Relaxed surfaces of InCs3O6 (R32)

Miller indices refer to the conventional cell with roughly a = 7.2 Å, c = 14.2 Å. A slab's termination, or an adsorbate's site, needn't be the most stable one. Unless it was free, the lattice is the bulk crystal's, which may come from another functional.

A (0001) slab (18 Cs, 6 In and 36 O atoms), relaxed in r2SCAN:
60
Lattice="7.1379 0 0 0 12.3631 0 0 0 31.821" pbc="T T F"
Cs 7.029 0.116 8.474
Cs 0.174 4.476 9.535
Cs 3.351 9.925 9.699
O 4.602 3.577 9.832
O 4.678 0.195 9.932
O 1.528 1.824 9.986
O 5.217 7.838 10.134
O 1.418 7.042 10.183
O 0.473 10.402 10.251
In 3.587 1.912 10.567
In 7.098 8.4 10.848
O 1.714 2.563 11.334
O 5.137 3.239 11.259
O 4.081 12.359 11.346
Cs 3.684 5.871 11.644
O 0.836 6.576 11.551
O 5.089 8.454 11.563
O 1.042 10.04 11.643
Cs 6.988 0.319 12.156
Cs 0.06 4.245 13.297
Cs 3.505 10.214 13.443
Cs 3.617 2.054 14.516
Cs 7.092 8.249 14.705
O 0.691 1.815 15.011
O 4.84 4.702 15.073
O 1.571 5.847 15.212
O 5.191 11.983 15.232
O 4.242 8.115 15.39
O 1.327 10.767 15.408
In 0.031 0 15.911
In 3.55 6.182 15.911
O 1.327 1.597 16.413
O 4.242 4.248 16.431
O 5.191 0.38 16.589
O 1.571 6.516 16.609
O 4.84 7.661 16.748
O 0.691 10.549 16.81
Cs 7.092 4.114 17.116
Cs 3.617 10.309 17.305
Cs 3.505 2.15 18.378
Cs 0.06 8.118 18.524
Cs 6.988 12.044 19.665
O 1.042 2.323 20.178
Cs 3.684 6.492 20.177
O 5.089 3.909 20.258
O 0.836 5.788 20.27
O 4.081 0.004 20.476
O 1.714 9.8 20.487
O 5.137 9.124 20.562
In 7.098 3.963 20.973
In 3.587 10.451 21.254
O 0.473 1.961 21.57
O 1.418 5.321 21.638
O 5.217 4.525 21.687
O 1.528 10.539 21.835
O 4.678 12.168 21.889
O 4.602 8.786 21.989
Cs 3.351 2.438 22.122
Cs 0.174 7.887 22.286
Cs 7.029 12.247 23.347

A (0001) slab (9 Cs, 3 In and 18 O atoms), relaxed in r2SCAN with the first 10 atoms held:
30
Lattice="7.1379 0 0 -3.5689 6.1816 0 0 0 30.5147" pbc="T T F"
Cs 0 4.121 13.337
Cs 3.569 2.061 14.643
O 0.682 1.888 15.218
O -2.275 4.647 15.218
O 1.593 5.828 15.218
In 0 0 15.911
O 5.162 0.353 16.603
O 1.294 1.535 16.603
O 4.251 4.294 16.603
Cs 0 4.121 17.178
Cs 0 0 8.294
Cs 0 4.121 9.585
O 4.916 0.544 9.951
O 1.582 1.652 9.951
O 4.209 3.986 9.951
In 3.569 2.061 10.622
O 4.301 0.2 11.334
O 1.591 2.356 11.334
O 4.814 3.625 11.334
Cs 0 0 12.189
Cs 3.569 2.061 18.578
Cs 0 0 20.107
O 1.341 2.657 20.33
O -1.938 3.692 20.33
O 0.598 6.014 20.33
In 0 4.121 21.169
O 0.795 2.272 21.714
O -1.999 4.358 21.714
O 1.204 5.734 21.714
Cs 3.569 2.061 22.433

A (10-14) slab (12 Cs, 4 In and 24 O atoms), relaxed in r2SCAN with the first 18 atoms held:
40
Lattice="7.1379 0 0 0 9.7172 0 0 0 29.0024" pbc="T T F"
O 5.545 2.869 12.09
O 2.887 4.903 12.451
Cs 0 5.355 12.847
Cs 0 0.517 12.881
In 3.569 2.936 12.864
Cs 3.569 7.794 12.864
O 2.887 0.968 13.277
O 5.545 3.003 13.638
O 2.275 2.001 14.264
O 5.844 8.345 14.739
O 1.976 7.343 15.364
O 6.456 9.377 15.725
Cs 3.569 0.111 16.122
Cs 0 2.551 16.138
In 0 7.41 16.138
Cs 3.569 4.991 16.155
O 6.456 5.442 16.551
O 1.976 7.477 16.912
O 6.192 0.08 8.629
O 1.954 8.1 8.936
Cs 7.075 3.156 9.64
Cs 3.492 5.777 9.584
In 7.107 8.168 9.606
Cs 3.578 0.607 9.698
O 6.4 6.171 9.791
O 6.449 0.427 10.116
O 1.945 8.1 10.487
O 5.736 7.098 10.851
O 2.264 3.87 11.46
O 5.833 6.476 17.542
O 2.167 3.247 18.152
O 5.513 2.246 18.516
O 2.88 0.201 18.886
O 2.831 4.174 19.212
Cs 0.009 0.021 19.305
In 3.538 2.177 19.396
Cs 7.061 4.568 19.418
Cs 3.506 7.189 19.362
O 5.523 2.246 20.067
O 2.623 0.548 20.373

A (11-26) slab (15 Cs, 5 In and 30 O atoms), relaxed in r2SCAN with the first 20 atoms held:
50
Lattice="9.7172 0 0 4.474 11.1963 0 0 0 27.7646" pbc="T T F"
O 11.323 5.111 11.832
In 1.538 2.996 11.994
Cs 6.397 2.996 11.994
O 3.506 2.223 12.19
O 10.321 8.994 12.365
O 2.473 1.349 12.955
Cs 8.837 6.413 13.022
Cs 3.957 6.404 13.054
O 11.189 4.659 13.312
O 9.288 9.29 13.487
O 6.849 0.741 13.919
Cs 6.397 9.822 14.082
In 11.256 9.822 14.082
O 13.223 9.048 14.277
O 5.847 4.623 14.452
O 12.191 8.175 15.042
Cs 4.363 2.043 15.11
Cs 9.2 2.033 15.141
O 6.715 0.288 15.4
O 4.814 4.92 15.575
Cs 8.589 3.867 8.902
O 4.243 7.424 8.926
O 7.972 6.43 9.765
O 6.641 9.449 9.791
Cs 11.101 7.232 9.861
In 6.104 7.421 9.914
O 10.344 2.186 10.276
O 4.052 7.372 10.465
O 6.967 5.545 10.556
Cs 13.9 10.565 10.714
Cs 8.654 10.904 11.019
O 6.568 9.037 11.281
O 9.261 2.401 11.368
O 6.921 7.553 15.945
Cs 11.684 5.346 16.083
In 6.744 5.436 16.216
O 8.738 4.689 16.358
O 1.261 0.146 16.633
O 7.737 3.786 17.122
Cs 4.443 8.803 17.16
Cs 8.885 9.218 17.17
O 6.846 7.142 17.446
O 4.147 0.841 17.636
O 0.224 0.421 17.758
O 1.832 3.371 18.072
In 2.129 1.246 18.275
Cs 6.911 1.218 18.254
O 3.787 0.131 18.961
Cs 9.402 4.721 19.246
O 1.649 2.842 19.522
